Relaxed point defects in HfSe2BrI (C2)

Each is one defect in a periodic cell, named by the atoms that it adds and removes. Nearby atoms may have rearranged, and its site needn't be the most stable one. Unless it was free, the lattice is the bulk crystal's, which may come from another functional.

I in place of one Hf atom (Br10Hf9I11Se20, charge -4, atomic moments summing to 0.7 μB), relaxed in r2SCAN+rVV10:
50
Lattice="-9.411 0 6.5979 -7.9926 6.2759 -7.1078 -7.9926 -6.2759 -7.1078" pbc="T T T"
Se -15.911 0.213 -12.167
Se -18.34 0.031 -9.586
Se -11.729 -0.187 -9.207
I -12.627 3.57 -8.973
Br -12.704 -3.641 -8.628
Se -20.317 0.027 -8.308
Se -13.594 -0.075 -7.809
Hf -18.4 -1.718 -7.478
Hf -18.385 1.73 -7.416
Hf -11.513 1.613 -7.166
Hf -11.573 -1.781 -7.001
Se -23.254 0.179 -6.697
Se -16.468 -0.007 -6.598
Se -9.663 -0.082 -6.199
Br -17.253 -3.529 -5.915
Br -13.833 2.618 -5.727
Br -10.464 -3.552 -5.48
I -6.832 -2.609 -5.472
Br -6.662 2.459 -5.529
I -10.394 3.523 -5.451
I -17.287 3.616 -5.534
I -13.909 -2.63 -5.38
Se -18.439 -0.022 -5.324
Se -11.618 0.011 -4.915
Se -13.812 0.02 -2.557
Se -7.001 -0.054 -2.265
Br -18.768 1.816 -2.253
I -14.922 3.596 -2.265
I -11.505 -2.58 -2.083
I -18.555 -2.502 -2.144
Br -14.956 -3.582 -2.009
I -8.094 3.578 -2.017
Br -11.57 2.645 -1.816
Br -8.139 -3.58 -1.675
I -17.896 4.837 -1.561
Se -15.78 -0.047 -1.289
Se -8.879 -0.01 -0.87
Se -2.219 0.389 -0.919
Hf -17.203 -4.896 -0.823
Hf -13.871 -1.714 -0.419
Hf -13.975 1.729 -0.36
Hf -6.914 1.646 -0.061
Hf -6.92 -1.697 -0.034
Se -11.942 0.049 0.411
Se -4.999 -0.06 0.596
Br -12.662 -3.621 1.112
I -12.722 3.682 1.384
Se -13.864 -0.09 1.741
Se -7.059 0.122 2.201
Se -9.224 0.608 3.576

I in place of one Se atom (Br10Hf10I11Se19, charge +1), loosely relaxed in r2SCAN+rVV10:
50
Lattice="-9.411 0 6.5979 -7.9926 6.2759 -7.1078 -7.9926 -6.2759 -7.1078" pbc="T T T"
I -15.477 0.227 -11.28
Se -18.505 -0.043 -9.522
Se -11.551 -0.018 -9.349
I -12.632 3.665 -8.993
Br -12.677 -3.657 -8.706
Se -20.403 -0.009 -8.17
Se -13.445 -0.026 -7.974
Hf -18.464 -1.753 -7.365
Hf -18.461 1.706 -7.38
Hf -11.498 -1.748 -7.207
Hf -11.506 1.702 -7.214
Se -23.674 -0.07 -6.906
Se -16.536 -0.023 -6.558
Se -9.549 -0.009 -6.452
Br -17.254 -3.642 -5.822
Br -10.209 -3.635 -5.694
Br -13.711 2.644 -5.737
Br -6.805 2.628 -5.669
I -17.277 3.65 -5.594
I -13.769 -2.63 -5.472
I -6.823 -2.547 -5.377
I -10.213 3.656 -5.444
Se -18.47 0.003 -5.239
Se -11.441 -0.007 -5.076
Se -13.856 0.006 -2.579
I -18.585 -2.614 -2.402
Se -6.958 -0.014 -2.289
I -15.052 3.669 -2.292
Br -18.638 2.555 -2.227
I -11.604 -2.644 -2.108
Br -15.139 -3.652 -1.974
I -8.162 3.6 -1.951
Br -11.663 2.653 -1.834
Br -8.18 -3.628 -1.688
Se -15.814 -0.005 -1.3
Se -8.89 -0.024 -0.971
Hf -17.419 4.321 -0.761
Hf -17.406 -4.428 -0.598
Se -1.823 -0.041 -0.615
Hf -13.891 -1.724 -0.437
Hf -13.892 1.707 -0.431
Hf -6.958 -1.747 -0.159
Hf -6.97 1.705 -0.145
Se -11.977 -0.009 0.415
Se -5.033 -0.02 0.681
Br -12.751 -3.62 1.135
I -12.821 3.664 1.4
Se -13.93 0.009 1.705
Se -6.977 -0.008 1.98
Se -9.513 -0.006 4.39

I in place of one Se atom (Br10Hf10I11Se19, charge -1), relaxed in r2SCAN+rVV10:
50
Lattice="-9.411 0 6.5979 -7.9926 6.2759 -7.1078 -7.9926 -6.2759 -7.1078" pbc="T T T"
Se -16.35 0.019 -12.089
Se -18.338 0.011 -9.627
Se -11.432 -0.003 -9.358
I -12.617 3.657 -9.015
Br -12.675 -3.637 -8.745
Se -20.44 -0.011 -8.343
Se -13.386 -0.001 -8.063
Hf -18.463 -1.711 -7.525
Hf -18.464 1.686 -7.522
Hf -11.472 -1.735 -7.216
Hf -11.461 1.721 -7.21
Hf -7.979 -4.606 -6.946
Hf -7.969 4.579 -6.945
I -22.916 0 -6.698
Se -16.52 -0.011 -6.639
Se -9.55 -0.017 -6.372
Br -17.218 -3.612 -5.934
Br -13.755 2.637 -5.797
Br -10.315 -3.588 -5.66
I -17.262 3.628 -5.649
I -13.814 -2.605 -5.527
Br -6.751 2.621 -5.516
Se -18.489 -0.005 -5.375
I -10.345 3.611 -5.386
I -6.815 -2.58 -5.268
Se -11.497 -0.003 -5.077
Se -13.953 -0.004 -2.56
Se -6.953 -0.002 -2.353
I -18.555 -2.654 -2.254
I -11.604 -2.591 -2.157
I -15.109 3.593 -2.189
Br -18.596 2.681 -1.969
I -8.101 3.652 -2.032
Br -15.135 -3.572 -1.925
Br -11.651 2.611 -1.89
Br -8.15 -3.607 -1.777
Se -15.856 -0.005 -1.199
Se -8.885 -0.01 -1.035
Se -1.914 -0.016 -0.931
Hf -13.915 -1.729 -0.423
Hf -13.905 1.704 -0.412
Hf -6.963 -1.745 -0.218
Hf -6.965 1.722 -0.216
Se -11.962 -0.02 0.368
Se -5.038 -0.012 0.603
Br -12.668 -3.569 1.096
I -12.662 3.545 1.395
Se -13.868 -0.011 1.726
Se -6.965 -0.005 1.931
Se -9.231 0.006 4.654

Br in place of one Hf atom (Br11Hf9I10Se20, charge +1), loosely relaxed in r2SCAN+rVV10:
50
Lattice="-9.411 0 6.5979 -7.9926 6.2759 -7.1078 -7.9926 -6.2759 -7.1078" pbc="T T T"
Se -15.515 -0.005 -12.266
Se -18.297 0.005 -9.637
Se -11.462 -0.077 -9.273
I -12.495 3.774 -8.89
Br -12.764 -3.605 -8.662
Se -20.309 -0.007 -8.453
Se -13.447 0.025 -8.046
Hf -18.463 -1.743 -7.485
Hf -18.412 1.706 -7.502
Se -23.375 -0.399 -7.251
Hf -11.509 1.666 -7.16
Hf -11.657 -1.795 -6.974
Se -16.549 0.002 -6.626
Br -7.972 -3.878 -6.38
Se -9.694 -0.107 -6.152
Br -13.774 2.674 -5.779
Br -6.859 2.44 -5.645
I -17.319 3.639 -5.629
I -14.192 -2.421 -5.542
Br -10.98 -3.666 -5.421
Se -18.513 -0.028 -5.354
I -10.297 3.651 -5.385
I -6.225 -1.874 -5.112
Se -11.694 0.095 -4.959
Se -13.807 0.023 -2.721
I -15.133 3.402 -2.386
Br -14.904 -3.704 -2.253
Se -6.97 0.045 -2.26
I -11.302 -2.444 -2.182
Br -18.617 2.389 -2.06
I -8.183 3.614 -2.033
I -18.612 -2.548 -1.946
Br -8.043 -3.62 -1.758
Br -11.673 2.571 -1.817
Se -15.703 -0.171 -1.36
Se -8.925 0.013 -0.993
Hf -13.79 -1.975 -0.9
Se -1.764 -0.105 -0.737
Hf -17.459 4.247 -0.606
Hf -13.937 1.639 -0.456
Hf -6.97 -1.702 -0.158
Hf -7.04 1.751 -0.13
Se -12.215 -0.156 0.535
Se -5.107 0.046 0.715
Br -12.755 -3.747 0.903
Br -9.439 2.61 1.223
I -12.909 3.711 1.318
Se -7.066 0.012 1.989
Se -13.969 0.248 2.028
Se -9.237 -0.122 4.708

Br in place of one Hf atom (Br11Hf9I10Se20, charge -1), relaxed in r2SCAN+rVV10:
50
Lattice="-9.411 0 6.5979 -7.9926 6.2759 -7.1078 -7.9926 -6.2759 -7.1078" pbc="T T T"
Se -15.39 -0.722 -11.885
Se -18.334 0.051 -9.624
Se -11.668 0.017 -9.282
I -12.468 3.817 -8.896
Br -12.806 -3.6 -8.709
Se -20.311 0.095 -8.366
Se -13.563 0.074 -7.911
Hf -18.477 -1.68 -7.474
Hf -18.361 1.753 -7.472
Hf -11.659 -1.747 -7.098
Se -23.699 0.159 -7.057
Hf -11.516 1.668 -7.143
Se -16.502 0.002 -6.624
Se -9.699 -0.116 -6.249
Br -17.398 -3.603 -5.902
Br -6.801 2.293 -5.667
Br -13.7 2.757 -5.699
I -17.179 3.609 -5.608
Br -10.691 -3.546 -5.54
I -14.073 -2.503 -5.499
I -10.276 3.634 -5.395
I -6.577 -2.419 -5.276
Se -18.454 0.007 -5.332
Se -11.648 0.053 -4.962
Se -13.751 0.055 -2.643
I -18.83 -2.389 -2.368
Se -6.933 0.019 -2.29
I -15.126 3.618 -2.228
Br -14.669 -3.538 -2.084
I -11.307 -2.498 -2.113
I -8.214 3.599 -2.019
Br -18.584 2.25 -1.936
Br -11.694 2.753 -1.918
Br -7.987 -3.608 -1.715
Se -15.698 -0.119 -1.352
Se -8.884 0.001 -0.997
Br -17.407 -4.322 -0.61
Se -1.714 0.163 -0.604
Hf -13.732 -1.743 -0.504
Hf -13.88 1.668 -0.465
Hf -17.407 4.335 -0.516
Hf -6.911 -1.679 -0.153
Hf -7.026 1.752 -0.145
Se -11.831 0.089 0.307
Se -5.073 0.092 0.744
Br -12.586 -3.604 1.094
I -12.926 3.828 1.272
Se -13.734 0.001 1.67
Se -7.045 0.051 2.005
Se -10.08 -0.8 4.233

Br in place of one Hf atom (Br11Hf9I10Se20, charge -3), loosely relaxed in r2SCAN+rVV10:
50
Lattice="-9.411 0 6.5979 -7.9926 6.2759 -7.1078 -7.9926 -6.2759 -7.1078" pbc="T T T"
Se -16.004 -0.409 -12.86
Se -18.385 -0.059 -9.476
Se -11.645 -0.219 -9.175
I -12.947 3.164 -9.051
Br -16.258 2.571 -8.789
Br -12.607 -3.699 -8.675
Se -20.409 -0.041 -8.204
Se -13.487 -0.166 -7.746
Hf -18.411 -1.748 -7.354
Hf -18.468 1.669 -7.374
Hf -11.46 1.617 -7.076
Hf -11.443 -1.807 -7.045
Se -16.485 -0.029 -6.499
Se -23.191 0.381 -6.451
Se -9.592 -0.104 -6.168
Br -10.148 -3.845 -5.813
Br -17.135 -3.641 -5.832
Br -13.88 2.562 -5.687
I -20.65 -2.618 -5.594
I -17.307 3.62 -5.523
I -13.67 -2.868 -5.368
Br -6.614 2.386 -5.356
I -6.809 -2.437 -5.342
I -10.482 3.542 -5.319
Se -18.458 0.003 -5.237
Se -11.55 -0.098 -4.882
Se -13.773 0.083 -2.53
Se -6.945 -0.115 -2.296
I -18.322 -2.196 -2.175
I -11.504 -2.611 -2.068
Br -18.802 2.232 -2.026
I -8.056 3.6 -1.953
I -15.027 3.681 -2.037
Br -14.918 -3.465 -1.933
Br -2.853 -0.824 -1.712
Br -11.569 2.685 -1.747
Se -15.723 0.068 -1.235
Se -8.869 -0.067 -0.951
Hf -17.096 -4.59 -0.573
Hf -13.804 -1.616 -0.393
Hf -13.932 1.809 -0.308
Hf -6.888 1.605 -0.164
Hf -6.987 -1.857 -0.13
Se -11.851 0.058 0.424
Se -4.973 -0.201 0.551
Br -12.701 -3.598 1.141
Se -13.778 -0.011 1.753
Se -6.86 -0.076 1.972
Se -8.884 0.296 4.293
Se -11.002 1.145 4.517

Br in place of one Hf atom (Br11Hf9I10Se20, charge -2, atomic moments summing to 0.6 μB), loosely relaxed in r2SCAN+rVV10:
50
Lattice="-9.411 0 6.5979 -7.9926 6.2759 -7.1078 -7.9926 -6.2759 -7.1078" pbc="T T T"
Se -16.091 -0.263 -12.638
Se -18.349 -0.054 -9.489
Se -11.635 -0.191 -9.186
I -12.942 3.184 -9.046
Br -12.607 -3.675 -8.678
Se -20.298 -0.062 -8.197
Se -13.479 -0.138 -7.755
Hf -18.347 -1.771 -7.341
Hf -18.416 1.674 -7.35
Hf -11.454 -1.782 -7.055
Hf -11.434 1.638 -7.092
Se -23.355 0.198 -6.607
Se -16.436 -0.03 -6.506
Se -9.574 -0.104 -6.185
Br -10.178 -3.855 -5.837
Br -17.116 -3.652 -5.806
Br -13.84 2.58 -5.677
I -20.626 -2.61 -5.596
I -17.288 3.617 -5.517
I -13.669 -2.833 -5.376
Br -6.605 2.47 -5.383
I -6.789 -2.568 -5.348
I -10.435 3.575 -5.336
Se -18.398 -0.007 -5.225
Se -11.531 -0.071 -4.895
Se -13.783 0.069 -2.508
Se -6.931 -0.113 -2.286
I -18.308 -2.181 -2.195
I -11.527 -2.636 -2.054
I -14.977 3.72 -2.064
Br -18.782 2.269 -2.036
I -8.037 3.588 -1.953
Br -14.957 -3.523 -1.935
Br -8.257 -3.68 -1.668
Br -2.931 -0.796 -1.746
Br -11.537 2.655 -1.722
Se -15.738 0.074 -1.221
Se -8.853 -0.062 -0.941
Hf -17.231 -4.548 -0.664
Hf -13.824 -1.648 -0.392
Hf -13.923 1.801 -0.297
Hf -6.874 1.609 -0.151
Hf -6.971 -1.844 -0.112
Se -11.884 0.023 0.46
Se -4.963 -0.181 0.574
Br -12.709 -3.651 1.141
Se -13.84 -0.021 1.747
Se -6.85 -0.071 1.988
Se -8.972 0.209 4.341
Se -11.068 1.155 4.452

Br in place of one Se atom (Br11Hf10I10Se19, charge +1), relaxed in r2SCAN+rVV10:
50
Lattice="-9.411 0 6.5979 -7.9926 6.2759 -7.1078 -7.9926 -6.2759 -7.1078" pbc="T T T"
Br -15.802 0.4 -11.561
Se -18.481 -0.032 -9.511
Se -11.556 -0.039 -9.36
I -12.648 3.659 -9.005
Br -12.689 -3.661 -8.727
Se -20.389 -0.009 -8.168
Se -13.45 -0.028 -7.985
Hf -18.449 -1.751 -7.374
Hf -18.455 1.705 -7.375
Hf -11.507 -1.764 -7.211
Hf -11.517 1.689 -7.229
Hf -8.007 -4.504 -7.078
Se -23.749 -0.174 -6.746
Se -16.531 -0.023 -6.55
Se -9.564 -0.022 -6.463
Br -17.244 -3.641 -5.859
Br -13.724 2.651 -5.758
Br -10.246 -3.618 -5.653
Br -6.823 2.572 -5.69
I -17.263 3.648 -5.597
I -13.8 -2.633 -5.491
I -6.834 -2.528 -5.363
I -10.206 3.653 -5.437
Se -18.465 -0.011 -5.232
Se -11.453 -0.006 -5.082
Se -13.84 0.013 -2.594
I -18.585 -2.666 -2.328
Se -6.973 -0.008 -2.323
Br -18.661 2.535 -2.25
I -15.036 3.76 -2.208
I -11.612 -2.659 -2.11
I -8.131 3.653 -1.99
Br -15.145 -3.714 -1.896
Br -11.65 2.664 -1.847
Br -8.185 -3.644 -1.697
Se -15.805 -0.018 -1.324
Se -8.905 -0.017 -1.005
Hf -17.48 4.291 -0.763
Se -1.877 -0.066 -0.616
Hf -13.896 -1.739 -0.444
Hf -13.885 1.694 -0.442
Hf -6.969 -1.737 -0.186
Hf -6.98 1.712 -0.185
Se -11.965 -0.015 0.387
Se -5.044 -0.012 0.646
Br -12.741 -3.618 1.14
I -12.807 3.639 1.397
Se -13.91 -0.006 1.69
Se -6.984 -0.002 1.949
Se -9.52 -0.004 4.45

Br in place of one I atom (Br11Hf10I9Se20, charge -2), relaxed in r2SCAN+rVV10:
50
Lattice="-9.411 0 6.5979 -7.9926 6.2759 -7.1078 -7.9926 -6.2759 -7.1078" pbc="T T T"
Se -16.047 -0.001 -12.057
Se -18.227 -0.048 -9.452
Se -11.382 0.041 -9.454
Br -12.778 -3.635 -8.832
Se -20.196 -0.044 -8.187
Se -13.746 -0.008 -8.04
Hf -11.638 -1.645 -7.384
Hf -11.63 1.641 -7.381
Hf -18.246 1.604 -7.256
Hf -18.221 -1.673 -7.226
Hf -8.04 -4.542 -7.099
Hf -8.02 4.529 -7.1
Se -23.509 0.003 -6.771
Se -16.125 -0.017 -6.601
Se -9.645 -0.002 -6.489
Br -17.199 -3.693 -5.759
Br -10.305 -3.565 -5.755
Br -13.757 2.72 -5.812
Br -6.761 2.645 -5.582
I -17.249 3.707 -5.57
I -13.78 -2.667 -5.506
I -10.313 3.583 -5.454
I -6.864 -2.564 -5.34
Se -18.519 0.022 -5.176
Se -11.586 0.004 -5.184
Se -13.816 0.001 -2.559
Se -7.047 0.043 -2.353
I -18.589 -2.637 -2.329
I -15.044 3.693 -2.184
Br -18.583 2.699 -2.092
I -11.571 -2.714 -2.045
I -4.658 -2.536 -1.956
Br -15.128 -3.642 -1.926
Br -11.561 2.693 -1.764
Br -8.162 3.541 -1.765
Br -8.132 -3.568 -1.721
Se -15.776 0.016 -1.267
Se -8.933 0.006 -0.968
Se -1.951 -0.008 -0.821
Hf -13.873 -1.744 -0.412
Hf -13.842 1.74 -0.413
Hf -6.967 -1.704 -0.215
Hf -6.996 1.745 -0.197
Se -11.946 -0.018 0.421
Se -5.019 0.019 0.549
Br -12.728 -3.608 1.146
I -12.736 3.645 1.408
Se -13.894 0.006 1.717
Se -6.902 0.008 1.935
Se -9.42 0.008 4.473
